Relaxed crystal structures

TiSnWO7 (R-3m), relaxed in r2SCAN+rVV10:
{"group": "R-3m", "cell": {"a": 5.863, "c": 26.96}, "sites": [["Ti", "6c", 0, 0, 0.2268], ["Sn", "6c", 0, 0, 0.3662], ["W", "3a", 0, 0, 0], ["W", "3b", 0, 0, 0.5], ["O", "6c", 0, 0, 0.2918], ["O", "18h", 0.1472, 0.8528, 0.0429], ["O", "18h", 0.157, 0.843, 0.4599]]}

TiSnWO7 (P21/c), relaxed in r2SCAN+rVV10:
{"group": "P2_1/n", "cell": {"a": 17.326, "b": 4.789, "c": 5.502, "beta": 91.9}, "sites": [["Sn", "4e", 0.2498, 0.2577, -0.0013], ["W", "4e", 0.4057, 0.2532, 0.6773], ["Ti", "4e", 0.3978, 0.7554, 0.1623], ["O", "4e", 0.2937, 0.5947, 0.1924], ["O", "4e", 0.2938, 0.4195, 0.6905], ["O", "4e", 0.3574, 0.0678, 0.9914], ["O", "4e", 0.3579, 0.9523, 0.5047], ["O", "4e", 0.4235, 0.5503, 0.911], ["O", "4e", 0.4241, 0.4554, 0.42], ["O", "4e", 0.4992, 0.1028, 0.7484]]}

TiSnWO7 (Cm), relaxed in r2SCAN+rVV10:
{"group": "Cm", "cell": {"a": 20.504, "b": 3.807, "c": 11.64, "beta": 119.98}, "sites": [["W", "2a", 0, 0, 0], ["W", "2a", 0.8135, 0, -0.0176], ["W", "2a", 0.1844, 0, 0.0005], ["Ti", "2a", 0.1199, 0, 0.3705], ["Ti", "2a", 0.8997, 0, 0.6321], ["Sn", "2a", 0.9284, 0, 0.3666], ["Sn", "2a", 0.0858, 0, 0.6208], ["Sn", "2a", 0.3022, 0, 0.3788], ["Ti", "2a", 0.7121, 0, 0.6057], ["O", "2a", 0.5015, 0, -0.0041], ["O", "2a", 0.2899, 0, -0.0161], ["O", "2a", 0.7116, 0, -0.0041], ["O", "2a", 0.6353, 0, 0.4162], ["O", "2a", 0.3795, 0, 0.5846], ["O", "2a", 0.4001, 0, 0.3573], ["O", "2a", 0.6149, 0, 0.6341], ["O", "2a", 0.8324, 0, 0.4022], ["O", "2a", 0.184, 0, 0.5873], ["O", "2a", 0.0463, 0, 0.1806], ["O", "2a", 0.961, 0, 0.8117], ["O", "2a", 0.9015, 0, -0.0256], ["O", "2a", 0.1026, 0, 0.0173], ["O", "2a", 0.8717, 0, 0.1636], ["O", "2a", 0.1321, 0, 0.8212], ["O", "2a", 0.25, 0, 0.1771], ["O", "2a", 0.7605, 0, 0.8037], ["O", "2a", 0.0353, 0, 0.4136], ["O", "2a", 0.9771, 0, 0.5766], ["O", "2a", 0.2013, 0, 0.355], ["O", "2a", 0.7996, 0, 0.611]]}

TiSnWO7 (P21/c), relaxed in r2SCAN+rVV10:
{"group": "P2_1/n", "cell": {"a": 4.682, "b": 17.435, "c": 5.608, "beta": 90.22}, "sites": [["Sn", "4e", 0.2611, 0.2498, 0.0395], ["W", "4e", 0.2605, 0.4058, 0.7093], ["Ti", "4e", 0.7538, 0.398, 0.1963], ["O", "4e", 0.5501, 0.301, 0.2553], ["O", "4e", 0.4728, 0.299, 0.7557], ["O", "4e", 0.0398, 0.3527, -0.0007], ["O", "4e", 0.9895, 0.3531, 0.5139], ["O", "4e", 0.5231, 0.4275, 0.9658], ["O", "4e", 0.4937, 0.4272, 0.4756], ["O", "4e", 0.09, 0.4978, 0.7483]]}

TiSnWO7 (P-1), relaxed in r2SCAN+rVV10:
{"group": "P-1", "cell": {"a": 8.97, "b": 4.788, "c": 5.504, "alpha": 90.4, "beta": 91.96, "gamma": 74.93}, "sites": [["Sn", "1a", 0, 0, 0], ["Sn", "1g", 0, 0.5, 0.5], ["W", "2i", 0.3113, 0.8466, 0.6768], ["Ti", "2i", 0.2959, 0.3571, 0.1633], ["O", "2i", 0.0887, 0.2952, 0.1921], ["O", "2i", 0.0863, 0.121, 0.691], ["O", "2i", 0.215, 0.7066, 0.9912], ["O", "2i", 0.2155, 0.5906, 0.5045], ["O", "2i", 0.3471, 0.1253, 0.9112], ["O", "2i", 0.3481, 0.0293, 0.4201], ["O", "2i", 0.4979, 0.6038, 0.7472]]}

TiSnWO7 (P21), relaxed in r2SCAN+rVV10:
{"group": "P2_1", "cell": {"a": 35.108, "b": 4.83, "c": 5.459, "beta": 92.79}, "sites": [["Ti", "2a", -0.0003, -0.0028, 0.25], ["Ti", "2a", 0.0697, 0.014, 0.9942], ["Ti", "2a", 0.0698, 0.4939, 0.4948], ["Ti", "2a", 0.2904, 0.5, 0.5509], ["Sn", "2a", 0.1425, 0.0029, 0.6812], ["Sn", "2a", 0.1421, 0.5046, 0.1803], ["Sn", "2a", 0.2183, 0.0071, 0.3819], ["Sn", "2a", 0.2186, 0.5035, 0.8867], ["W", "2a", 0.296, -0.0003, 0.0676], ["W", "2a", 0.4002, 0.0015, 0.2142], ["W", "2a", 0.3886, 0.5143, 0.7082], ["W", "2a", 0.5073, 0.018, 0.2485], ["O", "2a", 0.0203, 0.3193, 0.4652], ["O", "2a", 0.0202, 0.1883, 0.9638], ["O", "2a", 0.0492, 0.6855, 0.7576], ["O", "2a", 0.0494, 0.8222, 0.2573], ["O", "2a", 0.0896, 0.3113, 0.1883], ["O", "2a", 0.0898, 0.1968, 0.6885], ["O", "2a", 0.1197, 0.6794, 0.4828], ["O", "2a", 0.1196, 0.8289, 0.9824], ["O", "2a", 0.1648, 0.3266, 0.8809], ["O", "2a", 0.1647, 0.1821, 0.3808], ["O", "2a", 0.1958, 0.6818, 0.1844], ["O", "2a", 0.1965, 0.8274, 0.6838], ["O", "2a", 0.2399, 0.3421, 0.5762], ["O", "2a", 0.2401, 0.1688, 0.0746], ["O", "2a", 0.2714, 0.8163, 0.3786], ["O", "2a", 0.272, 0.6995, 0.8935], ["O", "2a", 0.304, 0.2999, 0.3005], ["O", "2a", 0.3044, 0.2012, 0.808], ["O", "2a", 0.3428, 0.8692, 0.1436], ["O", "2a", 0.3415, 0.6391, 0.6464], ["O", "2a", 0.3815, 0.2902, 0.9635], ["O", "2a", 0.3826, 0.2104, 0.4626], ["O", "2a", 0.4077, 0.6974, 0.3996], ["O", "2a", 0.4067, 0.801, 0.8955], ["O", "2a", 0.4479, 0.1221, 0.2178], ["O", "2a", 0.4462, 0.3787, 0.7191], ["O", "2a", 0.4874, 0.7124, 0.0344], ["O", "2a", 0.4879, 0.7954, 0.5294]]}

TiSnWO7 (P21), relaxed in r2SCAN+rVV10:
{"group": "P2_1", "cell": {"a": 17.388, "b": 4.774, "c": 5.499, "beta": 91.93}, "sites": [["Sn", "2a", 0.077, 0.005, 0.098], ["Sn", "2a", 0.0769, 0.5, 0.5997], ["W", "2a", 0.2328, -0.0024, 0.7764], ["Ti", "2a", 0.2244, 0.5001, 0.2617], ["W", "2a", 0.4206, 0.4979, 0.4188], ["Ti", "2a", 0.4294, 0.9921, 0.9324], ["O", "2a", 0.0318, 0.6782, 0.9006], ["O", "2a", 0.0325, 0.8266, 0.4007], ["O", "2a", 0.1212, 0.3385, 0.2914], ["O", "2a", 0.1208, 0.1669, 0.7896], ["O", "2a", 0.1839, 0.8122, 0.0891], ["O", "2a", 0.1844, 0.6981, 0.6032], ["O", "2a", 0.2503, 0.2951, 0.0104], ["O", "2a", 0.251, 0.2011, 0.5193], ["O", "2a", 0.3261, 0.8493, 0.8468], ["O", "2a", 0.3271, 0.6432, 0.35], ["O", "2a", 0.4039, 0.1929, 0.1865], ["O", "2a", 0.4016, 0.2952, 0.6772], ["O", "2a", 0.4689, 0.669, 0.1018], ["O", "2a", 0.4679, 0.8014, 0.5829]]}

TiSnWO7 (P21/c), relaxed in r2SCAN+rVV10:
{"group": "P2_1/n", "cell": {"a": 4.781, "b": 5.502, "c": 17.456, "beta": 90.62}, "sites": [["Sn", "2a", 0, 0, 0], ["Sn", "2d", 0.5, 0.5, 0], ["W", "4e", 0.0022, 0.6633, 0.1551], ["Ti", "4e", 0.5045, 0.1507, 0.1468], ["O", "4e", 0.3388, 0.1879, 0.044], ["O", "4e", 0.1654, 0.6869, 0.0426], ["O", "4e", 0.813, 0.9788, 0.1069], ["O", "4e", 0.7014, 0.4922, 0.1072], ["O", "4e", 0.2954, 0.8974, 0.172], ["O", "4e", 0.211, 0.4067, 0.1727], ["O", "4e", 0.8546, 0.7071, 0.2486]]}

TiSnWO7 (C2), relaxed in r2SCAN+rVV10:
{"group": "C2", "cell": {"a": 17.281, "b": 4.79, "c": 5.508, "beta": 92.1}, "sites": [["Sn", "4c", 0.2501, 0.255, 0.257], ["W", "4c", 0.402, 0.2605, 0.9297], ["Ti", "4c", 0.4035, 0.7641, 0.4179], ["O", "4c", 0.2945, 0.5908, 0.442], ["O", "4c", 0.2934, 0.4154, 0.9414], ["O", "4c", 0.3573, 0.0642, 0.2414], ["O", "4c", 0.3581, 0.9498, 0.756], ["O", "4c", 0.4248, 0.5449, 0.1595], ["O", "4c", 0.4233, 0.4523, 0.6719], ["O", "2a", 0.5, 0.0982, 0], ["O", "2b", 0.5, 0.8957, 0.5]]}

TiSnWO7 (P-1), relaxed in r2SCAN:
{"group": "P-1", "cell": {"a": 9.001, "b": 4.804, "c": 5.53, "alpha": 90.35, "beta": 92.13, "gamma": 74.97}, "sites": [["Sn", "1a", 0, 0, 0], ["Sn", "1g", 0, 0.5, 0.5], ["W", "2i", 0.3103, 0.8473, 0.679], ["Ti", "2i", 0.2951, 0.3565, 0.1644], ["O", "2i", 0.0887, 0.2941, 0.1944], ["O", "2i", 0.086, 0.1228, 0.6933], ["O", "2i", 0.2143, 0.7054, 0.9921], ["O", "2i", 0.2149, 0.5932, 0.5064], ["O", "2i", 0.3454, 0.124, 0.9159], ["O", "2i", 0.3465, 0.0329, 0.4256], ["O", "2i", 0.4974, 0.6085, 0.7477]]}
